Relaxed structures from a DFT study of benzotriazole adsorbed on dried amorphous SiO2, with strained, exposed Si and 1.4 free OH per nm²

They can include metastable forms and reference structures, such as a clean host or a free molecule. Learned potentials proposed many of the starting structures, and made any amorphous part.

A slab (C6H13N3O58Si29), relaxed in r2SCAN+rVV10 with the first 34 atoms held:
109
Lattice="12.0481 0 0 -0.1842 12.0409 0 0 0 31" pbc="T T F"
H 6.495 8.504 5
H 1.397 2.37 5.221
H 5.891 4.253 5.189
H 11.44 11.547 5.236
O 0.269 11.591 5.618
O 0.771 2.226 5.933
O 8.161 3.645 6.092
H 10.633 4.226 6.212
Si 6.606 3.958 6.436
Si 6.571 8.685 6.449
Si 0.771 0.764 6.654
O 7.192 10.182 6.744
H 2.94 4.14 6.884
Si 9.444 3.98 7.027
O 5.941 2.668 7.147
O 7.549 7.546 7.092
O 5.076 8.57 7.086
O 2.237 0.405 7.21
O 6.488 5.182 7.481
O 9.145 0.083 7.704
O 11.695 0.874 7.784
O 9.067 5.368 7.81
O 3.884 10.753 7.875
O 9.703 2.679 7.951
Si 7.654 6.183 7.968
Si 7.948 10.878 8
Si 3.326 0.06 8.346
Si 10.2 1.178 8.301
Si 4.285 9.267 8.312
O 8.806 9.659 8.647
O 2.967 8.441 8.835
O 6.863 11.426 9.101
O 5.329 9.28 9.562
O 2.308 11.819 9.685
Si 3.004 4.278 8.363
O 3.081 5.872 8.532
Si 5.362 2.49 8.63
O 4.486 1.139 8.656
O 4.367 3.691 9.019
O 1.777 3.612 9.213
O 6.684 2.584 9.548
O 7.373 6.42 9.544
Si 2.868 7.036 9.602
O 10.405 1.049 9.883
Si 9.164 9.51 10.243
O 1.415 6.787 10.281
O 10.652 10.044 10.542
O 9.192 3.194 10.709
O 4.102 7.119 10.665
Si 7.112 11.607 10.692
Si 7.713 2.529 10.771
Si 1.372 3.285 10.763
O 9.02 7.99 10.775
O 11.819 3.097 10.858
O 8.075 0.957 10.993
Si 10.48 2.207 11.017
Si 7.728 7.034 10.994
Si 5.042 8.427 10.952
O 8.062 10.368 11.076
Si 2.033 0.272 11.164
O 2.103 1.909 11.253
O 6.451 7.895 11.527
O 0.326 11.857 11.453
O 1.768 4.598 11.68
O 5.833 11.788 11.678
Si 1.202 6.137 11.755
Si 11.336 10.68 11.877
O 6.966 3.126 12.05
O 4.285 9.36 12.024
O 8.04 5.912 12.116
O 11.726 6.093 12.327
O 2.824 11.622 12.269
O 10.42 1.488 12.442
O 0.234 9.497 12.496
O 1.94 7.255 12.707
O 10.136 11.158 12.858
Si 3.602 10.419 13.036
Si 6.277 0.035 13.302
Si 9.395 0.502 13.363
Si 1.187 8.547 13.391
O 7.695 11.697 13.504
Si 7.34 2.749 13.585
Si 8.216 5.728 13.724
O 6.145 1.593 13.864
O 8.681 1.958 13.928
Si 11.385 6.322 13.919
O 2.448 9.534 13.876
O 4.843 11.139 13.895
O 9.778 6.074 14.101
O 7.601 4.268 14.205
H 6.471 6.936 14.425
O 0.061 7.757 14.351
O 7.421 6.883 14.554
H 8.712 9.668 14.616
H 11.756 4.334 14.823
O 0.082 5.219 14.859
N 10.142 0.193 15.073
C 9.339 9.808 15.486
N 10.873 1.076 15.684
C 9.963 11.031 15.744
H 9.116 7.838 16.232
C 9.58 8.802 16.396
N 11.373 0.476 16.755
C 10.783 11.217 16.865
H 11.992 1.008 17.346
C 10.417 8.991 17.515
C 11.036 10.196 17.78
H 10.585 8.157 18.185
H 11.681 10.336 18.637

A slab (C6H13N3O58Si29), relaxed in r2SCAN+rVV10 with the first 34 atoms held:
109
Lattice="12.0481 0 0 -0.1842 12.0409 0 0 0 31" pbc="T T F"
H 6.495 8.504 5
H 1.397 2.37 5.221
H 5.891 4.253 5.189
H 11.44 11.547 5.236
O 0.269 11.591 5.618
O 0.771 2.226 5.933
O 8.161 3.645 6.092
H 10.633 4.226 6.212
Si 6.606 3.958 6.436
Si 6.571 8.685 6.449
Si 0.771 0.764 6.654
O 7.192 10.182 6.744
H 2.94 4.14 6.884
Si 9.444 3.98 7.027
O 5.941 2.668 7.147
O 7.549 7.546 7.092
O 5.076 8.57 7.086
O 2.237 0.405 7.21
O 6.488 5.182 7.481
O 9.145 0.083 7.704
O 11.695 0.874 7.784
O 9.067 5.368 7.81
O 3.884 10.753 7.875
O 9.703 2.679 7.951
Si 7.654 6.183 7.968
Si 7.948 10.878 8
Si 3.326 0.06 8.346
Si 10.2 1.178 8.301
Si 4.285 9.267 8.312
O 8.806 9.659 8.647
O 2.967 8.441 8.835
O 6.863 11.426 9.101
O 5.329 9.28 9.562
O 2.308 11.819 9.685
Si 2.999 4.28 8.364
O 3.073 5.873 8.538
Si 5.359 2.493 8.631
O 4.485 1.14 8.657
O 4.361 3.692 9.017
O 1.773 3.609 9.218
O 7.371 6.42 9.543
O 6.672 2.598 9.561
Si 2.871 7.039 9.61
O 10.409 1.048 9.882
Si 9.17 9.51 10.241
O 1.422 6.788 10.297
O 10.659 10.047 10.534
O 9.189 3.199 10.699
O 4.111 7.122 10.666
Si 7.119 11.607 10.692
Si 7.709 2.532 10.777
Si 1.371 3.288 10.768
O 9.027 7.989 10.769
O 11.82 3.089 10.877
O 8.076 0.96 10.98
Si 10.47 2.209 11.009
Si 7.734 7.034 10.99
Si 5.049 8.429 10.957
O 8.074 10.373 11.075
Si 2.039 0.269 11.164
O 2.102 1.91 11.27
O 6.468 7.913 11.523
O 0.329 11.865 11.453
O 1.765 4.596 11.69
O 5.852 11.783 11.695
Si 1.204 6.139 11.771
Si 11.345 10.674 11.872
O 4.294 9.365 12.027
O 6.985 3.113 12.074
O 8.047 5.918 12.113
O 11.727 6.099 12.338
O 2.837 11.627 12.266
O 10.401 1.486 12.434
O 0.261 9.497 12.467
O 1.944 7.252 12.725
O 10.155 11.149 12.864
Si 3.609 10.42 13.041
Si 6.299 0.028 13.318
Si 9.409 0.486 13.382
Si 1.193 8.553 13.392
H 0.372 1.659 13.528
O 7.717 11.687 13.519
Si 7.364 2.741 13.611
Si 8.184 5.731 13.729
O 6.161 1.584 13.885
Si 11.361 6.35 13.923
O 2.45 9.544 13.878
O 4.848 11.143 13.904
O 8.695 1.936 13.968
O 9.753 6.118 14.087
O 7.642 4.254 14.222
H 7.248 7.681 14.28
O 0.046 7.788 14.343
H 2.699 1.677 14.422
C 0.626 1.191 14.468
O 7.226 6.758 14.541
H 11.678 4.4 14.936
O 0.053 5.26 14.882
N 10.359 0.295 15.018
C 1.908 1.187 14.978
C 11.703 0.527 15.222
N 9.667 11.654 15.998
C 2.225 0.549 16.194
C 11.839 11.952 16.44
H 3.253 0.562 16.533
N 10.651 11.425 16.857
C 1.086 11.946 16.955
H 10.443 10.877 17.676
H 1.332 11.454 17.887

A slab (C6H13N3O58Si29), relaxed in r2SCAN+rVV10 with the first 34 atoms held:
109
Lattice="12.0481 0 0 -0.1842 12.0409 0 0 0 31" pbc="T T F"
H 6.495 8.504 5
H 1.397 2.37 5.221
H 5.891 4.253 5.189
H 11.44 11.547 5.236
O 0.269 11.591 5.618
O 0.771 2.226 5.933
O 8.161 3.645 6.092
H 10.633 4.226 6.212
Si 6.606 3.958 6.436
Si 6.571 8.685 6.449
Si 0.771 0.764 6.654
O 7.192 10.182 6.744
H 2.94 4.14 6.884
Si 9.444 3.98 7.027
O 5.941 2.668 7.147
O 7.549 7.546 7.092
O 5.076 8.57 7.086
O 2.237 0.405 7.21
O 6.488 5.182 7.481
O 9.145 0.083 7.704
O 11.695 0.874 7.784
O 9.067 5.368 7.81
O 3.884 10.753 7.875
O 9.703 2.679 7.951
Si 7.654 6.183 7.968
Si 7.948 10.878 8
Si 3.326 0.06 8.346
Si 10.2 1.178 8.301
Si 4.285 9.267 8.312
O 8.806 9.659 8.647
O 2.967 8.441 8.835
O 6.863 11.426 9.101
O 5.329 9.28 9.562
O 2.308 11.819 9.685
Si 2.998 4.281 8.364
O 3.073 5.874 8.538
Si 5.358 2.494 8.631
O 4.485 1.14 8.657
O 4.359 3.691 9.017
O 1.77 3.612 9.217
O 7.373 6.42 9.543
O 6.669 2.603 9.564
Si 2.871 7.039 9.61
O 10.411 1.049 9.881
Si 9.172 9.511 10.24
O 1.423 6.788 10.298
O 10.661 10.048 10.533
O 9.189 3.201 10.694
O 4.111 7.123 10.666
Si 7.12 11.608 10.692
Si 7.71 2.533 10.776
Si 1.371 3.289 10.768
O 9.029 7.99 10.769
O 11.82 3.089 10.88
O 8.077 0.962 10.975
Si 10.469 2.211 11.007
Si 7.735 7.035 10.99
Si 5.05 8.429 10.957
O 8.075 10.374 11.075
Si 2.041 0.271 11.164
O 2.105 1.912 11.267
O 6.469 7.914 11.523
O 0.331 11.867 11.455
O 1.766 4.596 11.691
O 5.856 11.784 11.697
Si 1.205 6.14 11.772
Si 11.347 10.675 11.871
O 4.296 9.367 12.027
O 6.993 3.112 12.078
O 8.049 5.919 12.114
O 11.729 6.1 12.34
O 2.84 11.629 12.266
O 10.394 1.489 12.431
O 0.263 9.498 12.465
O 1.946 7.254 12.725
O 10.156 11.15 12.862
Si 3.612 10.423 13.042
Si 6.303 0.029 13.321
Si 9.414 0.487 13.386
Si 1.195 8.555 13.391
H 0.334 1.779 13.518
O 7.722 11.689 13.522
Si 7.37 2.741 13.616
Si 8.187 5.733 13.73
O 6.165 1.585 13.888
Si 11.362 6.353 13.925
O 2.452 9.547 13.877
O 4.851 11.145 13.905
O 8.7 1.935 13.98
O 9.755 6.121 14.089
O 7.648 4.254 14.224
H 7.252 7.682 14.286
O 0.048 7.791 14.343
C 0.622 1.286 14.434
H 2.68 1.827 14.353
O 7.226 6.758 14.542
C 1.917 1.298 14.911
H 11.673 4.407 14.95
O 0.054 5.264 14.886
N 10.394 0.303 15.007
C 11.736 0.568 15.186
N 9.748 11.612 15.973
C 2.283 0.625 16.094
H 3.319 0.652 16.406
C -0.127 11.959 16.373
N 10.759 11.383 16.799
C 1.18 11.97 16.855
H 10.588 10.799 17.602
H 1.464 11.451 17.761

A slab (C6H13N3O58Si29), relaxed in r2SCAN+rVV10 with the first 34 atoms held:
109
Lattice="12.0481 0 0 -0.1842 12.0409 0 0 0 31" pbc="T T F"
H 6.495 8.504 5
H 1.397 2.37 5.221
H 5.891 4.253 5.189
H 11.44 11.547 5.236
O 0.269 11.591 5.618
O 0.771 2.226 5.933
O 8.161 3.645 6.092
H 10.633 4.226 6.212
Si 6.606 3.958 6.436
Si 6.571 8.685 6.449
Si 0.771 0.764 6.654
O 7.192 10.182 6.744
H 2.94 4.14 6.884
Si 9.444 3.98 7.027
O 5.941 2.668 7.147
O 7.549 7.546 7.092
O 5.076 8.57 7.086
O 2.237 0.405 7.21
O 6.488 5.182 7.481
O 9.145 0.083 7.704
O 11.695 0.874 7.784
O 9.067 5.368 7.81
O 3.884 10.753 7.875
O 9.703 2.679 7.951
Si 7.654 6.183 7.968
Si 7.948 10.878 8
Si 3.326 0.06 8.346
Si 10.2 1.178 8.301
Si 4.285 9.267 8.312
O 8.806 9.659 8.647
O 2.967 8.441 8.835
O 6.863 11.426 9.101
O 5.329 9.28 9.562
O 2.308 11.819 9.685
Si 3.001 4.278 8.364
O 3.071 5.872 8.537
Si 5.36 2.492 8.63
O 4.484 1.14 8.657
O 4.365 3.692 9.018
O 1.776 3.605 9.217
O 7.372 6.419 9.543
O 6.677 2.591 9.554
Si 2.866 7.038 9.607
O 10.41 1.051 9.882
Si 9.165 9.508 10.243
O 1.416 6.788 10.293
O 10.655 10.042 10.537
O 9.188 3.199 10.701
O 4.102 7.122 10.667
Si 7.117 11.607 10.693
Si 7.71 2.53 10.774
Si 1.371 3.287 10.767
O 9.022 7.987 10.77
O 11.819 3.095 10.871
O 8.079 0.958 10.982
Si 10.472 2.212 11.011
Si 7.733 7.03 10.995
Si 5.046 8.427 10.954
O 8.067 10.369 11.075
Si 2.035 0.268 11.162
O 2.098 1.909 11.271
O 0.326 11.862 11.449
O 6.453 7.89 11.528
O 1.768 4.597 11.686
O 5.846 11.787 11.69
Si 1.202 6.139 11.767
Si 11.339 10.675 11.873
O 4.295 9.362 12.029
O 6.972 3.113 12.062
O 8.046 5.904 12.111
O 11.729 6.096 12.34
O 2.831 11.623 12.265
O 10.408 1.495 12.438
O 0.256 9.501 12.476
O 1.944 7.254 12.72
O 10.15 11.16 12.858
Si 3.608 10.421 13.04
Si 6.295 0.032 13.315
Si 9.402 0.494 13.375
Si 1.191 8.553 13.392
O 7.712 11.7 13.511
H 0.396 1.582 13.556
Si 7.352 2.747 13.601
Si 8.211 5.735 13.727
O 6.151 1.59 13.88
Si 11.377 6.336 13.93
O 2.452 9.54 13.878
O 4.843 11.148 13.902
O 8.688 1.95 13.954
O 9.778 6.062 14.106
O 7.614 4.265 14.208
H 6.493 7.055 14.251
O 0.052 7.78 14.346
C 0.624 1.11 14.501
H 2.71 1.536 14.485
O 7.394 6.884 14.529
H 11.732 4.389 14.932
O 0.096 5.255 14.879
N 10.324 0.289 15.023
C 1.898 1.072 15.03
C 11.672 0.479 15.245
N 9.597 11.67 15.999
C 2.178 0.43 16.254
C 11.771 11.901 16.471
H 3.201 0.415 16.607
N 10.56 11.415 16.873
C 1.01 11.858 17.004
H 10.323 10.873 17.688
H 1.228 11.364 17.941

A slab (C6H13N3O58Si29), relaxed in r2SCAN+rVV10 with the first 34 atoms held:
109
Lattice="12.0481 0 0 -0.1842 12.0409 0 0 0 31" pbc="T T F"
H 6.495 8.504 5
H 1.397 2.37 5.221
H 5.891 4.253 5.189
H 11.44 11.547 5.236
O 0.269 11.591 5.618
O 0.771 2.226 5.933
O 8.161 3.645 6.092
H 10.633 4.226 6.212
Si 6.606 3.958 6.436
Si 6.571 8.685 6.449
Si 0.771 0.764 6.654
O 7.192 10.182 6.744
H 2.94 4.14 6.884
Si 9.444 3.98 7.027
O 5.941 2.668 7.147
O 7.549 7.546 7.092
O 5.076 8.57 7.086
O 2.237 0.405 7.21
O 6.488 5.182 7.481
O 9.145 0.083 7.704
O 11.695 0.874 7.784
O 9.067 5.368 7.81
O 3.884 10.753 7.875
O 9.703 2.679 7.951
Si 7.654 6.183 7.968
Si 7.948 10.878 8
Si 3.326 0.06 8.346
Si 10.2 1.178 8.301
Si 4.285 9.267 8.312
O 8.806 9.659 8.647
O 2.967 8.441 8.835
O 6.863 11.426 9.101
O 5.329 9.28 9.562
O 2.308 11.819 9.685
Si 2.986 4.293 8.354
O 3.078 5.886 8.518
Si 5.343 2.502 8.633
O 4.483 1.141 8.651
O 4.34 3.696 9.007
O 1.752 3.643 9.207
O 6.601 2.628 9.639
O 7.396 6.403 9.552
Si 2.87 7.039 9.6
O 10.467 1.079 9.87
O 1.411 6.792 10.268
Si 9.106 9.52 10.277
O 9.169 3.243 10.543
O 4.096 7.122 10.668
O 10.521 10.165 10.724
Si 7.07 11.62 10.683
Si 7.735 2.513 10.757
Si 1.373 3.321 10.763
O 9.017 7.991 10.785
O 8.122 0.933 10.872
Si 10.459 2.302 10.92
O 11.812 3.166 10.876
Si 7.74 7.001 11.019
Si 5.054 8.417 10.956
O 7.951 10.334 11.085
Si 2.029 0.289 11.162
O 2.086 1.929 11.23
O 6.455 7.865 11.517
O 0.316 11.899 11.501
O 5.788 11.925 11.639
O 1.788 4.624 11.682
Si 1.216 6.163 11.751
O 4.313 9.385 12.011
Si 11.324 10.758 12.01
O 8.07 5.878 12.138
O 7.202 2.97 12.183
O 10.225 1.604 12.339
O 11.747 6.105 12.333
O 2.828 11.639 12.253
O 0.191 9.544 12.578
O 1.938 7.308 12.682
Si 3.611 10.435 13.02
O 10.245 11.337 13.135
Si 9.319 0.531 13.213
Si 6.254 0.081 13.273
O 7.687 11.718 13.316
Si 1.194 8.579 13.413
Si 7.512 2.657 13.747
Si 8.239 5.709 13.768
Si 11.391 6.343 13.918
O 2.456 9.565 13.854
O 4.85 11.174 13.864
O 6.242 1.576 13.985
O 9.81 6.087 14.102
O 8.807 1.757 14.23
O 7.811 4.176 14.275
O 0.094 7.752 14.368
O 7.375 6.773 14.58
H 6.395 6.623 14.701
H 11.707 4.38 14.943
O 0.107 5.226 14.857
N 3.854 5.688 14.902
N 4.763 6.59 15.094
H 1.875 5.548 15.403
N 2.738 6.07 15.541
C 4.244 7.601 15.861
H 5.837 9.046 16.074
C 2.911 7.271 16.154
C 4.811 8.794 16.311
C 2.087 8.107 16.909
H 1.058 7.856 17.125
C 3.997 9.627 17.05
C 2.661 9.287 17.345
H 4.386 10.571 17.411
H 2.064 9.977 17.928
